Relaxed structures from a DFT study of CH4 adsorbed on Ge(100)-(2×1), with one Cl on each dimer atom

They can include metastable forms and reference structures, such as a clean host or a free molecule. Learned potentials proposed many of the starting structures, and made any amorphous part.

A slab (CCl8Ge56H20), relaxed in r2SCAN+rVV10 with the first 32 atoms held:
85
Lattice="11.3135 0 0 0 11.3135 0 0 0 28" pbc="T T F"
H 3.676 0.848 5.005
H 9.331 0.846 5
H 4.809 1.98 5.005
H 10.467 1.982 5
H 0.846 3.675 5
H 6.505 3.676 5.005
H 1.982 4.811 5
H 7.637 4.809 5.005
H 3.675 6.503 5
H 9.333 6.505 5.005
H 4.811 7.639 5
H 10.465 7.637 5.005
H 0.848 9.333 5.005
H 6.503 9.331 5
H 1.98 10.465 5.005
H 7.639 10.467 5
Ge 2.828 0 5.937
Ge 8.485 0 5.937
Ge 0 2.828 5.937
Ge 5.657 2.828 5.937
Ge 2.828 5.657 5.937
Ge 8.485 5.657 5.937
Ge 0 8.485 5.937
Ge 5.657 8.485 5.937
Ge 1.414 1.414 7.351
Ge 7.071 1.414 7.351
Ge 4.243 4.243 7.351
Ge 9.899 4.243 7.351
Ge 1.414 7.071 7.351
Ge 7.071 7.071 7.351
Ge 4.243 9.899 7.351
Ge 9.899 9.899 7.351
Ge 11.294 0.019 8.757
Ge 2.809 2.848 8.757
Ge 8.504 2.809 8.757
Ge 0.019 5.638 8.757
Ge 5.638 5.676 8.758
Ge 2.848 8.466 8.757
Ge 8.466 8.504 8.758
Ge 5.676 11.294 8.758
Ge 4.242 1.414 10.093
Ge 7.071 4.242 10.093
Ge 9.899 7.071 10.093
Ge 1.414 9.899 10.093
Ge 9.899 1.414 10.242
Ge 1.414 4.242 10.242
Ge 4.242 7.071 10.242
Ge 7.071 9.899 10.242
Ge 2.828 0 11.467
Ge 5.657 2.828 11.467
Ge 8.485 5.656 11.467
Ge 0 8.485 11.467
Ge 8.485 0 11.696
Ge 0 2.828 11.696
Ge 2.828 5.657 11.696
Ge 5.657 8.485 11.696
Ge 1.477 1.351 13.009
Ge 7.008 1.477 13.009
Ge 4.305 4.18 13.008
Ge 9.836 4.305 13.009
Ge 7.134 7.008 13.008
Ge 1.351 7.134 13.009
Ge 9.962 9.836 13.009
Ge 4.179 9.963 13.008
Ge 5.134 0.523 14.261
Ge 3.35 2.306 14.261
Ge 7.962 3.351 14.262
Ge 6.179 5.134 14.261
Ge 10.791 6.179 14.262
Ge 9.008 7.962 14.262
Ge 2.306 9.008 14.261
Ge 0.522 10.791 14.262
Cl 2.831 2.828 16.282
Cl 8.481 2.83 16.283
Cl 5.66 5.659 16.281
Cl 11.312 5.659 16.283
Cl 2.83 8.489 16.282
Cl 8.48 8.477 16.282
Cl 0.001 11.31 16.283
Cl 5.65 11.311 16.281
H 5.613 8.489 17.694
C 5.823 8.542 18.76
H 6.479 9.388 18.957
H 6.312 7.623 19.078
H 4.892 8.67 19.308

A slab (CCl8Ge56H20), relaxed in r2SCAN+rVV10 with the first 32 atoms held:
85
Lattice="11.3135 0 0 0 11.3135 0 0 0 28" pbc="T T F"
H 3.676 0.848 5.005
H 9.331 0.846 5
H 4.809 1.98 5.005
H 10.467 1.982 5
H 0.846 3.675 5
H 6.505 3.676 5.005
H 1.982 4.811 5
H 7.637 4.809 5.005
H 3.675 6.503 5
H 9.333 6.505 5.005
H 4.811 7.639 5
H 10.465 7.637 5.005
H 0.848 9.333 5.005
H 6.503 9.331 5
H 1.98 10.465 5.005
H 7.639 10.467 5
Ge 2.828 0 5.937
Ge 8.485 0 5.937
Ge 0 2.828 5.937
Ge 5.657 2.828 5.937
Ge 2.828 5.657 5.937
Ge 8.485 5.657 5.937
Ge 0 8.485 5.937
Ge 5.657 8.485 5.937
Ge 1.414 1.414 7.351
Ge 7.071 1.414 7.351
Ge 4.243 4.243 7.351
Ge 9.899 4.243 7.351
Ge 1.414 7.071 7.351
Ge 7.071 7.071 7.351
Ge 4.243 9.899 7.351
Ge 9.899 9.899 7.351
Ge 11.294 0.019 8.757
Ge 2.809 2.848 8.757
Ge 8.505 2.809 8.757
Ge 0.019 5.638 8.758
Ge 5.638 5.676 8.758
Ge 2.848 8.466 8.757
Ge 8.466 8.504 8.758
Ge 5.676 11.294 8.757
Ge 4.242 1.414 10.093
Ge 7.072 4.242 10.093
Ge 9.899 7.071 10.094
Ge 1.414 9.899 10.093
Ge 9.899 1.414 10.242
Ge 1.414 4.242 10.242
Ge 4.242 7.071 10.242
Ge 7.071 9.899 10.243
Ge 2.828 0 11.467
Ge 5.657 2.828 11.466
Ge 8.485 5.657 11.468
Ge 0 8.486 11.467
Ge 8.485 0 11.697
Ge -0.001 2.828 11.696
Ge 2.828 5.656 11.696
Ge 5.657 8.485 11.696
Ge 1.477 1.351 13.009
Ge 7.007 1.477 13.009
Ge 4.305 4.178 13.006
Ge 9.835 4.305 13.009
Ge 7.133 7.008 13.009
Ge 1.35 7.133 13.008
Ge 9.962 9.836 13.009
Ge 4.179 9.962 13.009
Ge 5.133 0.522 14.262
Ge 3.35 2.306 14.261
Ge 7.961 3.351 14.262
Ge 6.177 5.134 14.261
Ge 10.79 6.179 14.261
Ge 9.007 7.962 14.263
Ge 2.305 9.007 14.261
Ge 0.522 10.791 14.262
Cl 5.655 0.002 16.283
Cl 2.834 2.839 16.279
Cl 8.483 2.831 16.283
Cl 0.007 5.66 16.28
Cl 5.647 5.651 16.28
Cl 2.826 8.487 16.283
Cl 8.486 8.482 16.284
Cl 0.004 11.311 16.283
H 2.758 5.766 17.906
H 1.869 4.596 18.903
C 2.729 5.262 18.869
H 3.641 4.683 19.002
H 2.647 5.999 19.665

A slab (CCl8Ge56H20), relaxed in r2SCAN+rVV10 with the first 32 atoms held:
85
Lattice="11.3135 0 0 0 11.3135 0 0 0 28" pbc="T T F"
H 3.676 0.848 5.005
H 9.331 0.846 5
H 4.809 1.98 5.005
H 10.467 1.982 5
H 0.846 3.675 5
H 6.505 3.676 5.005
H 1.982 4.811 5
H 7.637 4.809 5.005
H 3.675 6.503 5
H 9.333 6.505 5.005
H 4.811 7.639 5
H 10.465 7.637 5.005
H 0.848 9.333 5.005
H 6.503 9.331 5
H 1.98 10.465 5.005
H 7.639 10.467 5
Ge 2.828 0 5.937
Ge 8.485 0 5.937
Ge 0 2.828 5.937
Ge 5.657 2.828 5.937
Ge 2.828 5.657 5.937
Ge 8.485 5.657 5.937
Ge 0 8.485 5.937
Ge 5.657 8.485 5.937
Ge 1.414 1.414 7.351
Ge 7.071 1.414 7.351
Ge 4.243 4.243 7.351
Ge 9.899 4.243 7.351
Ge 1.414 7.071 7.351
Ge 7.071 7.071 7.351
Ge 4.243 9.899 7.351
Ge 9.899 9.899 7.351
Ge 11.294 0.019 8.757
Ge 2.809 2.848 8.757
Ge 8.504 2.809 8.757
Ge 0.019 5.637 8.757
Ge 5.638 5.676 8.757
Ge 2.848 8.466 8.757
Ge 8.466 8.504 8.757
Ge 5.676 11.294 8.757
Ge 4.243 1.414 10.092
Ge 7.071 4.243 10.093
Ge 9.9 7.071 10.093
Ge 1.414 9.899 10.093
Ge 9.899 1.414 10.242
Ge 1.414 4.242 10.242
Ge 4.242 7.071 10.242
Ge 7.071 9.899 10.242
Ge 2.828 0 11.466
Ge 5.657 2.829 11.466
Ge 8.485 5.657 11.466
Ge 0 8.485 11.467
Ge 8.485 0 11.696
Ge 0 2.828 11.695
Ge 2.828 5.657 11.696
Ge 5.657 8.485 11.695
Ge 1.477 1.351 13.007
Ge 7.008 1.477 13.007
Ge 4.305 4.179 13.008
Ge 9.837 4.306 13.007
Ge 7.134 7.008 13.007
Ge 1.351 7.134 13.008
Ge 9.962 9.836 13.008
Ge 4.18 9.962 13.008
Ge 5.134 0.523 14.26
Ge 3.35 2.306 14.26
Ge 7.963 3.351 14.259
Ge 6.179 5.135 14.26
Ge 10.791 6.179 14.261
Ge 9.007 7.963 14.261
Ge 2.306 9.008 14.261
Ge 0.523 10.791 14.261
Cl 0.003 -0.001 16.281
Cl 5.656 0.004 16.28
Cl 2.83 2.826 16.28
Cl 8.485 2.831 16.28
Cl 5.661 5.653 16.281
Cl 11.311 5.658 16.281
Cl 2.828 8.488 16.281
Cl 8.486 8.483 16.281
H 5.851 2.872 18.028
H 4.707 1.933 19.008
C 5.321 2.831 18.977
H 4.685 3.709 19.073
H 6.039 2.811 19.794
